Relaxed structures: Immm CsS(101) on F-43m CdSe(110)

3 cells of CsS(101) on 4 of CdSe(110), with [11-1] along [001]; the film is strained by −2.8% and −3.8% in the plane and +4.1% along its normal. The learned potential PET-MAD placed the film on the substrate, for up to three pairs of terminations. DFT then relaxed up to 6 Å on each side of the interface, with the rest of the substrate held and the rest of the film rigid, and the same atoms of each slab alone.

The interface (44 Cd, 30 Cs, 30 S and 44 Se atoms), relaxed in r2SCAN+rVV10:
148
Lattice="0 6.1109 0 -17.2843 0 0 0 0 60.48" pbc="T T F"
Se -15.118 1.693 7.162
Se -10.797 1.693 7.162
Se -6.476 1.693 7.162
Se -2.155 1.693 7.162
Cd -17.279 0.479 7.894
Cd -12.958 0.479 7.894
Cd -8.637 0.479 7.894
Cd -4.316 0.479 7.894
Cd -15.119 3.071 9.387
Cd -10.798 3.071 9.387
Cd -6.477 3.071 9.387
Cd -2.156 3.071 9.387
Se -17.281 4.598 9.557
Se -12.96 4.598 9.557
Se -8.639 4.598 9.557
Se -4.318 4.598 9.557
Se -15.119 1.574 11.624
Se -10.798 1.574 11.624
Se -6.477 1.574 11.624
Se -2.156 1.574 11.624
Cd -17.279 0.041 11.713
Cd -12.958 0.041 11.713
Cd -8.637 0.041 11.713
Cd -4.316 0.041 11.713
Cd -15.124 3.055 13.819
Cd -10.803 3.055 13.819
Cd -6.482 3.055 13.819
Cd -2.16 3.055 13.819
Se -12.963 4.583 13.819
Se -8.642 4.583 13.819
Se -4.321 4.583 13.819
Se 0 4.583 13.819
Cd -12.963 0 15.979
Cd -8.642 0 15.979
Cd -4.321 0 15.979
Cd 0 0 15.979
Se -15.124 1.528 15.979
Se -10.803 1.528 15.979
Se -6.482 1.528 15.979
Se -2.16 1.528 15.979
Cd -15.124 3.055 18.14
Cd -10.803 3.055 18.14
Cd -6.482 3.055 18.14
Cd -2.16 3.055 18.14
Se -12.963 4.583 18.14
Se -8.642 4.583 18.14
Se -4.321 4.583 18.14
Se 0 4.583 18.14
Cd -12.963 0 20.3
Cd -8.642 0 20.3
Cd -4.321 0 20.3
Cd 0 0 20.3
Se -15.124 1.528 20.3
Se -10.803 1.528 20.3
Se -6.482 1.528 20.3
Se -2.16 1.528 20.3
Cd -15.124 3.055 22.461
Cd -10.803 3.055 22.461
Cd -6.482 3.055 22.461
Cd -2.16 3.055 22.461
Se -12.963 4.583 22.461
Se -8.642 4.583 22.461
Se -4.321 4.583 22.461
Se 0 4.583 22.461
Cd -4.326 0.062 24.539
Cd -0.011 0.058 24.538
Cd -12.942 0.045 24.554
Cd -8.649 0.018 24.578
Se -15.117 1.563 24.655
Se -10.791 1.581 24.679
Se -6.498 1.571 24.671
Se -2.166 1.586 24.67
Se -12.943 4.62 26.741
Se -4.338 4.609 26.707
Se -0.013 4.618 26.711
Cd -15.117 3.122 26.808
Se -8.653 4.609 26.784
Cd -10.805 3.052 26.908
Cd -6.492 3.074 26.875
Cd -2.179 3.095 26.877
Cd -0.001 0.535 28.301
Cd -13.003 0.501 28.386
Cd -8.618 0.504 28.425
Cd -4.315 0.474 28.356
Se -6.457 1.713 29.138
Se -2.16 1.7 29.11
Se -15.143 1.77 29.076
Se -10.817 1.658 29.158
Cs -10.024 4.127 31.865
Cs -4.264 2.275 32.114
Cs -15.796 0.018 32.175
S -9.165 1.156 33.349
S -7.504 2.428 33.44
S -13.197 4.328 33.415
S -3.436 5.337 33.436
S -1.703 0.402 33.456
S -14.918 3.128 33.504
Cs -6.614 5.473 34.731
Cs -12.314 1.299 34.755
Cs -0.851 3.449 34.752
Cs -2.913 0.269 36.687
Cs -8.686 2.293 36.652
Cs -14.418 4.329 36.673
S -6.087 0.436 38.037
S -11.849 2.473 38.037
S -0.326 4.51 38.037
S -13.59 1.302 38.054
S -2.068 3.339 38.054
S -7.829 5.376 38.054
Cs -16.759 1.471 39.362
Cs -5.236 3.507 39.362
Cs -10.997 5.545 39.362
Cs -7.241 0.267 41.358
Cs -13.003 2.304 41.358
Cs -1.48 4.34 41.358
S -10.408 0.435 42.662
S -0.626 1.301 42.68
S -16.169 2.472 42.662
S -6.388 3.338 42.68
S -4.646 4.509 42.662
S -12.149 5.375 42.68
Cs -3.795 1.47 43.987
Cs -9.556 3.506 43.987
Cs -15.317 5.543 43.987
Cs -11.562 0.266 45.983
Cs -0.039 2.303 45.983
Cs -5.8 4.34 45.983
S -14.728 0.434 47.287
S -4.947 1.3 47.305
S -3.205 2.471 47.287
S -10.708 3.337 47.305
S -8.966 4.508 47.287
S -16.47 5.374 47.305
Cs -8.118 1.482 48.659
Cs -13.879 3.519 48.659
Cs -2.357 5.556 48.659
Cs -15.906 0.306 50.596
Cs -4.383 2.343 50.596
Cs -10.145 4.38 50.596
S -1.806 0.513 51.944
S -9.291 1.327 51.941
S -7.567 2.55 51.944
S -15.052 3.364 51.941
S -13.329 4.587 51.944
S -3.529 5.401 51.941
Cs -12.498 1.589 53.254
Cs -0.976 3.626 53.254
Cs -6.737 5.663 53.254

The strained slab of Immm CsS(101) alone (30 Cs and 30 S atoms), relaxed in r2SCAN+rVV10:
60
Lattice="0 6.1109 0 -17.2843 0 0 0 0 34.56" pbc="T T F"
Cs -15.82 0.129 6.705
Cs -4.302 2.165 6.693
Cs -10.054 4.211 6.697
S -1.747 0.37 7.994
S -9.234 1.206 8.012
S -7.505 2.418 7.996
S -14.994 3.234 8.011
S -13.262 4.442 7.998
S -3.472 5.263 8.016
Cs -12.401 1.403 9.372
Cs -0.884 3.44 9.37
Cs -6.644 5.487 9.369
Cs -2.898 0.243 11.289
Cs -8.662 2.279 11.287
Cs -14.426 4.315 11.29
S -6.085 0.423 12.65
S -11.847 2.46 12.65
S -0.324 4.497 12.65
S -13.588 1.29 12.667
S -2.066 3.326 12.667
S -7.827 5.363 12.667
Cs -16.756 1.458 13.975
Cs -5.234 3.495 13.975
Cs -10.995 5.532 13.975
Cs -7.239 0.254 15.971
Cs -13.001 2.291 15.971
Cs -1.478 4.328 15.971
S -10.406 0.422 17.275
S -0.624 1.288 17.293
S -16.167 2.459 17.275
S -6.386 3.325 17.293
S -4.644 4.496 17.275
S -12.147 5.362 17.293
Cs -3.793 1.457 18.6
Cs -9.554 3.494 18.6
Cs -15.315 5.531 18.6
Cs -11.559 0.253 20.596
Cs -0.037 2.29 20.596
Cs -5.798 4.327 20.596
S -14.726 0.421 21.9
S -4.945 1.288 21.918
S -3.203 2.458 21.9
S -10.706 3.324 21.918
S -8.964 4.495 21.9
S -16.468 5.361 21.918
Cs -8.116 1.47 23.272
Cs -13.877 3.507 23.272
Cs -2.355 5.544 23.272
Cs -15.904 0.293 25.209
Cs -4.381 2.33 25.209
Cs -10.143 4.367 25.209
S -1.804 0.5 26.556
S -9.289 1.315 26.553
S -7.565 2.537 26.556
S -15.05 3.352 26.553
S -13.327 4.574 26.556
S -3.527 5.389 26.553
Cs -12.496 1.576 27.867
Cs -0.974 3.613 27.867
Cs -6.735 5.65 27.867
